Relaxed structures: Fm-3m Mg2Sn(110) on P212121 Ag2SiO3(010)

3 cells of Mg2Sn(110) on 2 of Ag2SiO3(010), with [1-10] along [100]; the film is strained by −1.5% and −4.5% in the plane and +1.5% along its normal. The learned potential PET-MAD placed the film on the substrate, for up to three pairs of terminations. DFT then relaxed up to 6 Å on each side of the interface, with the rest of the substrate held and the rest of the film rigid, and the same atoms of each slab alone.

The interface (56 Ag, 60 Mg, 84 O, 28 Si and 30 Sn atoms), relaxed in r2SCAN+rVV10:
258
Lattice="4.551 0 0 0 19.9054 0 0 0 61.44" pbc="T T F"
O 0.232 5.707 6.532
O 0.232 15.659 6.532
Ag 1.977 6.806 6.857
Ag 1.977 16.759 6.857
Si 4.211 5.603 8.017
Si 4.211 15.556 8.017
O 3.061 4.461 8.229
O 3.061 14.414 8.229
Ag 0.621 8.758 8.312
Ag 0.621 18.711 8.312
O 3.551 7.104 8.353
O 3.551 17.057 8.353
O 0.782 5.334 9.205
O 0.782 15.287 9.205
O 1.323 2.733 9.358
Si 1.981 4.207 9.435
O 1.323 12.685 9.358
Si 1.981 14.16 9.435
Ag 2.672 1.148 9.566
Ag 2.672 11.1 9.566
Ag 2.323 7.495 10.063
O 4.138 9.669 10.072
Ag 2.323 17.448 10.063
O 4.138 19.622 10.072
O 2.632 4.495 10.893
O 2.632 14.448 10.893
Ag 4.448 2.779 11.109
Ag 4.448 12.732 11.109
Ag 4.122 5.961 11.478
Si 0.222 9.335 11.513
Ag 4.122 15.914 11.478
Si 0.222 19.288 11.513
O 0.863 7.844 11.612
O 0.863 17.797 11.612
O 1.373 0.5 11.863
O 1.373 10.453 11.863
O 3.651 9.441 12.709
O 3.651 19.394 12.709
Si 2.507 0.63 13.046
O 3.203 2.099 12.958
Si 2.507 10.583 13.046
O 3.203 12.052 12.958
Ag 1.829 3.807 13.1
Ag 1.829 13.76 13.1
Ag 2.177 7.178 13.366
Ag 2.177 17.131 13.366
O 0.414 5.338 13.57
O 0.414 15.29 13.57
O 1.861 0.361 14.488
O 1.861 10.314 14.488
Ag 0.098 2.202 14.692
Ag 0.098 12.155 14.692
Si 4.32 5.606 15.012
Ag 0.446 8.783 14.958
Si 4.32 15.559 15.012
Ag 0.446 18.736 14.958
O 3.623 7.075 15.101
O 3.623 17.028 15.101
O 3.176 4.465 15.349
O 3.176 14.417 15.349
O 0.9 5.488 16.208
O 0.9 15.441 16.208
O 1.348 2.877 16.456
Si 2.044 4.346 16.544
O 1.348 12.83 16.456
Si 2.044 14.299 16.544
Ag 2.722 1.169 16.599
Ag 2.722 11.122 16.599
Ag 2.374 7.751 16.865
Ag 2.374 17.703 16.865
O 4.137 9.591 17.069
O 4.137 19.544 17.069
O 2.69 4.615 17.987
O 2.69 14.568 17.987
Ag 4.453 2.774 18.191
Ag 4.453 12.727 18.191
Ag 4.105 6.146 18.457
Si 0.231 9.322 18.511
Ag 4.105 16.098 18.457
Si 0.231 19.275 18.511
O 0.928 7.854 18.599
O 0.928 17.806 18.599
O 1.375 0.512 18.848
O 1.375 10.464 18.848
O 3.651 9.441 19.707
O 3.651 19.394 19.707
Si 2.507 0.63 20.043
O 3.203 2.099 19.955
Si 2.507 10.583 20.043
O 3.203 12.052 19.955
Ag 1.829 3.807 20.098
Ag 1.829 13.76 20.098
Ag 2.177 7.178 20.363
Ag 2.177 17.131 20.363
O 0.414 5.338 20.567
O 0.414 15.29 20.567
O 1.861 0.361 21.486
O 1.861 10.314 21.486
Ag 0.098 2.202 21.69
Ag 0.098 12.155 21.69
Si 4.32 5.606 22.01
Ag 0.446 8.783 21.956
Si 4.32 15.559 22.01
Ag 0.446 18.736 21.956
O 3.623 7.075 22.098
O 3.623 17.028 22.098
O 3.176 4.465 22.347
O 3.176 14.417 22.347
O 0.9 5.488 23.205
O 0.9 15.441 23.205
O 1.348 2.877 23.454
Si 2.044 4.346 23.542
O 1.348 12.83 23.454
Si 2.044 14.299 23.542
Ag 2.722 1.169 23.597
Ag 2.722 11.122 23.597
Ag 2.374 7.751 23.862
Ag 2.374 17.703 23.862
O 4.137 9.591 24.066
O 4.137 19.544 24.066
O 2.69 4.615 24.985
O 2.69 14.568 24.985
Ag 4.453 2.774 25.189
Ag 4.453 12.727 25.189
Ag 4.105 6.146 25.454
Si 0.231 9.322 25.509
Ag 4.105 16.098 25.454
Si 0.231 19.275 25.509
O 0.928 7.854 25.597
O 0.928 17.806 25.597
O 1.372 10.472 25.835
O 1.351 0.528 25.87
O 3.645 9.387 26.688
O 3.646 19.396 26.705
O 3.137 2.112 26.943
Ag 1.752 3.938 27.037
Si 2.501 10.525 27.049
O 3.219 11.982 27.034
Si 2.495 0.617 27.05
Ag 1.873 13.717 27.08
Ag 2.147 7.293 27.401
O 0.808 15.615 27.397
Ag 2.404 17.332 27.414
O 0.289 5.477 27.668
O 1.825 10.042 28.424
O 1.884 0.279 28.497
Ag 0.078 2.179 28.535
Ag 0.265 11.923 28.854
Si 0.157 15.702 28.852
O 3.663 14.441 29.008
Si 4.13 5.581 29.087
O 3.065 4.346 29.334
O 3.893 17.045 29.293
O 3.285 6.929 29.394
Ag 3.584 9.395 29.707
O 1.397 15.545 29.941
Ag 0.727 18.866 29.956
O 1.92 12.859 30.185
Si 2.507 14.324 30.179
O 1.116 2.784 30.326
O 0.817 5.49 30.255
Ag 2.988 0.78 30.43
Si 1.868 4.177 30.459
Mg 1.856 7.209 30.73
Mg 2.889 16.891 31.034
Ag 1.19 9.867 31.187
Ag 3.417 11.604 31.451
O 3.184 14.972 31.521
O 2.541 4.35 31.912
Ag 0.722 0.939 31.97
Mg 3.23 2.713 32.588
Mg 3.48 9.194 32.7
Sn 0.76 18.036 32.696
Sn 1.109 11.857 33.125
Mg 3.468 13.913 33.067
Mg 3.063 19.642 33.076
Sn 2.982 6.219 33.491
Mg 0.919 0.191 35.271
Mg 1.003 3.746 35.347
Mg 1.066 16.862 35.34
Sn 3.242 1.959 35.358
Mg 0.863 6.826 35.436
Sn 3.184 8.562 35.498
Mg 0.932 10.287 35.453
Mg 1.07 13.527 35.484
Sn 3.339 15.226 35.539
Mg 3.267 0.299 37.874
Mg 3.27 3.556 37.875
Sn 0.994 5.246 37.874
Mg 3.267 6.934 37.874
Mg 3.27 10.191 37.875
Sn 0.994 11.881 37.874
Mg 3.267 13.57 37.874
Mg 3.27 16.826 37.875
Sn 0.994 18.516 37.874
Mg 0.995 0.238 40.293
Sn 3.269 1.928 40.293
Mg 0.992 3.617 40.292
Mg 0.995 6.874 40.293
Sn 3.269 8.563 40.293
Mg 0.992 10.252 40.292
Mg 0.995 13.509 40.293
Sn 3.269 15.198 40.293
Mg 0.992 16.887 40.292
Mg 3.267 0.299 42.711
Mg 3.27 3.556 42.712
Sn 0.994 5.246 42.711
Mg 3.267 6.934 42.711
Mg 3.27 10.191 42.712
Sn 0.994 11.881 42.711
Mg 3.267 13.57 42.711
Mg 3.27 16.826 42.712
Sn 0.994 18.516 42.711
Mg 0.995 0.238 45.13
Sn 3.269 1.928 45.13
Mg 0.992 3.617 45.13
Mg 0.995 6.874 45.13
Sn 3.269 8.563 45.13
Mg 0.992 10.252 45.13
Mg 0.995 13.509 45.13
Sn 3.269 15.198 45.13
Mg 0.992 16.887 45.13
Mg 3.267 0.299 47.548
Mg 3.27 3.556 47.549
Sn 0.994 5.246 47.548
Mg 3.267 6.934 47.548
Mg 3.27 10.191 47.549
Sn 0.994 11.881 47.548
Mg 3.267 13.57 47.548
Mg 3.27 16.826 47.549
Sn 0.994 18.516 47.548
Mg 0.995 0.238 49.967
Sn 3.269 1.928 49.967
Mg 0.992 3.617 49.967
Mg 0.995 6.874 49.967
Sn 3.269 8.563 49.967
Mg 0.992 10.252 49.967
Mg 0.995 13.509 49.967
Sn 3.269 15.198 49.967
Mg 0.992 16.887 49.967
Mg 3.271 0.35 52.425
Mg 3.271 3.504 52.428
Sn 0.993 5.245 52.382
Mg 3.271 6.986 52.425
Mg 3.271 10.139 52.428
Sn 0.993 11.881 52.382
Mg 3.271 13.621 52.425
Mg 3.271 16.774 52.428
Sn 0.993 18.516 52.382
Mg 0.997 0.348 54.665
Mg 0.996 3.51 54.668
Mg 0.997 6.983 54.665
Mg 0.996 10.145 54.668
Mg 0.997 13.618 54.665
Mg 0.996 16.78 54.668
Sn 3.271 1.929 54.938
Sn 3.271 8.564 54.938
Sn 3.271 15.199 54.938

The strained slab of Fm-3m Mg2Sn(110) alone (60 Mg and 30 Sn atoms), relaxed in r2SCAN+rVV10:
90
Lattice="4.551 0 0 0 19.9054 0 0 0 35.84" pbc="T T F"
Sn 0.943 5.231 6.884
Sn 0.942 11.866 6.884
Sn 0.943 18.502 6.883
Mg 3.218 0.152 7.162
Mg 3.218 3.675 7.162
Mg 3.218 6.787 7.163
Mg 3.217 10.31 7.162
Mg 3.217 13.422 7.162
Mg 3.218 16.945 7.161
Mg 0.942 0.173 9.416
Sn 3.218 1.914 9.421
Mg 0.943 3.654 9.417
Mg 0.942 6.808 9.417
Sn 3.218 8.549 9.421
Mg 0.942 10.289 9.417
Mg 0.942 13.444 9.416
Sn 3.218 15.184 9.421
Mg 0.942 16.924 9.416
Mg 3.216 0.285 11.872
Mg 3.219 3.542 11.873
Sn 0.942 5.231 11.873
Mg 3.216 6.92 11.872
Mg 3.219 10.177 11.873
Sn 0.942 11.866 11.873
Mg 3.216 13.555 11.872
Mg 3.219 16.812 11.873
Sn 0.942 18.502 11.873
Mg 0.943 0.224 14.292
Sn 3.218 1.914 14.291
Mg 0.94 3.603 14.291
Mg 0.943 6.859 14.292
Sn 3.218 8.549 14.291
Mg 0.94 10.238 14.291
Mg 0.943 13.494 14.292
Sn 3.218 15.184 14.291
Mg 0.94 16.873 14.291
Mg 3.216 0.285 16.709
Mg 3.219 3.542 16.71
Sn 0.942 5.231 16.71
Mg 3.216 6.92 16.709
Mg 3.219 10.177 16.71
Sn 0.942 11.866 16.71
Mg 3.216 13.555 16.709
Mg 3.219 16.812 16.71
Sn 0.942 18.502 16.71
Mg 0.943 0.224 19.129
Sn 3.218 1.914 19.128
Mg 0.94 3.603 19.128
Mg 0.943 6.859 19.129
Sn 3.218 8.549 19.128
Mg 0.94 10.238 19.128
Mg 0.943 13.494 19.129
Sn 3.218 15.184 19.128
Mg 0.94 16.873 19.128
Mg 3.216 0.285 21.547
Mg 3.219 3.542 21.547
Sn 0.942 5.231 21.547
Mg 3.216 6.92 21.547
Mg 3.219 10.177 21.547
Sn 0.942 11.866 21.547
Mg 3.216 13.555 21.547
Mg 3.219 16.812 21.547
Sn 0.942 18.502 21.547
Mg 0.943 0.224 23.966
Sn 3.218 1.914 23.965
Mg 0.94 3.603 23.965
Mg 0.943 6.859 23.966
Sn 3.218 8.549 23.965
Mg 0.94 10.238 23.965
Mg 0.943 13.494 23.966
Sn 3.218 15.184 23.965
Mg 0.94 16.873 23.965
Mg 3.22 0.336 26.424
Mg 3.22 3.49 26.427
Sn 0.942 5.231 26.381
Mg 3.22 6.971 26.424
Mg 3.22 10.125 26.427
Sn 0.942 11.866 26.381
Mg 3.22 13.606 26.424
Mg 3.22 16.76 26.427
Sn 0.942 18.501 26.381
Mg 0.946 0.333 28.663
Mg 0.945 3.496 28.666
Mg 0.946 6.968 28.663
Mg 0.945 10.131 28.666
Mg 0.946 13.604 28.663
Mg 0.945 16.766 28.666
Sn 3.22 1.915 28.936
Sn 3.22 8.55 28.936
Sn 3.22 15.185 28.936
